Relaxed structures: CdS0.0625Se0.3125Te0.625/Cd0.25Mg0.75Te on MgTe(001)

Each layer is strained to the substrate's lattice, and an alloy is one quasirandom cell.

Bulk Cd0.25Mg0.75Te, strained in its (001) plane (4 Cd, 12 Mg and 16 Te atoms), relaxed in r2SCAN+rVV10:
32
Lattice="9.1245 0 0 0 9.1245 0 0 0 12.9877" pbc="T T T"
Mg 4.568 4.566 0.807
Mg 9.12 4.564 0.817
Mg 4.564 9.123 0.802
Cd 9.105 9.116 0.802
Te 2.299 0 2.416
Te 2.284 4.562 2.398
Te 6.843 4.562 2.436
Te 6.808 9.124 2.457
Cd 2.283 2.286 4.077
Mg 6.845 2.284 4.053
Cd 2.284 6.838 4.077
Mg 6.845 6.84 4.052
Te 4.596 2.282 5.708
Te 9.094 2.282 5.705
Te 4.598 6.843 5.705
Te 9.094 6.844 5.702
Mg -0.001 0 7.31
Mg 4.566 0 7.311
Mg 4.565 4.563 7.31
Mg 9.121 4.563 7.309
Te 6.845 -0.001 8.933
Te 2.282 4.596 8.904
Te 6.842 4.563 8.93
Te 2.282 9.095 8.909
Cd 2.292 2.284 10.542
Mg 6.841 2.281 10.541
Mg 6.839 6.843 10.546
Mg 2.284 6.844 10.559
Te 9.12 6.809 12.15
Te 4.594 2.283 12.192
Te 9.1 2.309 12.169
Te 4.564 6.844 12.172

A superlattice of the two layers (31 Cd, 17 Mg, 1 S, 6 Se and 41 Te atoms), relaxed in r2SCAN:
96
Lattice="9.1245 0 0 0 9.1245 0 0 0 38.0986" pbc="T T T"
Cd 4.571 4.566 0.669
Cd 9.116 4.566 0.66
Cd 0.078 9.123 0.731
Cd 4.486 9.122 0.734
Se 2.281 0.012 2.239
Te 6.845 0.01 2.297
Te 2.279 4.553 2.291
Te 6.846 4.554 2.335
Cd 2.281 2.169 3.82
Cd 2.281 6.957 3.78
Cd 6.844 6.86 3.946
Cd 6.844 2.265 3.98
Te 0.057 6.895 5.497
Te 4.507 6.895 5.496
Te 0.055 2.231 5.552
Te 4.508 2.231 5.551
Cd 0.117 4.586 7.084
Cd 4.445 4.586 7.084
Cd 0.075 9.098 7.242
Cd 4.487 9.098 7.242
Se 2.281 4.605 8.627
Te 6.844 4.604 8.589
S 2.28 9.081 8.594
Se 6.844 9.073 8.562
Cd 2.279 2.208 9.856
Cd 6.844 2.166 10.009
Cd 2.279 6.919 10.019
Cd 6.844 6.951 10.169
Te 4.511 2.232 11.549
Se 0.048 6.903 11.516
Se 4.513 6.905 11.51
Te 0.05 2.233 11.555
Cd 0.019 4.676 12.975
Cd 4.539 4.677 12.964
Cd 0.11 9.019 13.135
Cd 4.451 9.02 13.132
Te 2.284 4.601 14.639
Te 6.836 4.601 14.589
Te 6.841 9.08 14.637
Se 2.282 9.082 14.688
Cd 2.286 2.2 16.149
Cd 6.833 2.288 16.208
Cd 2.287 6.921 16.241
Cd 6.831 6.828 16.306
Te 0.012 2.302 17.831
Te 4.544 2.272 17.856
Te 0.013 6.819 17.905
Te 4.542 6.851 17.933
Mg 4.576 0.02 19.48
Cd 9.102 0.02 19.492
Mg 0.002 4.54 19.482
Mg 4.56 4.541 19.466
Te 2.31 0.011 21.077
Te 6.806 0.012 21.128
Te 6.84 4.549 21.065
Te 2.284 4.55 21.052
Cd 2.286 2.288 22.732
Mg 6.844 2.298 22.697
Cd 2.286 6.835 22.707
Mg 6.845 6.826 22.668
Te 4.605 2.285 24.341
Te 9.087 2.284 24.335
Te 4.608 6.839 24.316
Te 9.085 6.841 24.311
Mg 4.573 4.569 25.909
Mg 9.116 4.569 25.908
Mg 4.574 9.118 25.905
Mg 9.116 9.118 25.904
Te 2.284 4.603 27.472
Te 6.843 4.567 27.507
Te 2.283 9.089 27.477
Te 6.845 9.118 27.509
Cd 2.291 2.287 29.093
Mg 6.837 2.281 29.08
Mg 2.288 6.844 29.115
Mg 6.835 6.842 29.098
Te 4.602 2.287 30.723
Te 9.088 2.318 30.696
Te 4.568 6.838 30.705
Te 9.116 6.803 30.679
Mg 4.589 4.568 32.31
Mg 9.1 4.567 32.324
Mg 4.576 9.119 32.286
Cd 9.101 9.118 32.295
Te 2.308 0.007 33.876
Te 6.804 0 33.941
Te 2.285 4.557 33.854
Te 6.842 4.561 33.951
Cd 2.285 2.291 35.534
Mg 6.843 2.271 35.535
Cd 2.286 6.835 35.51
Mg 6.843 6.852 35.528
Te 4.587 2.263 37.148
Te 9.104 2.261 37.14
Te 4.583 6.861 37.145
Te 9.109 6.864 37.136
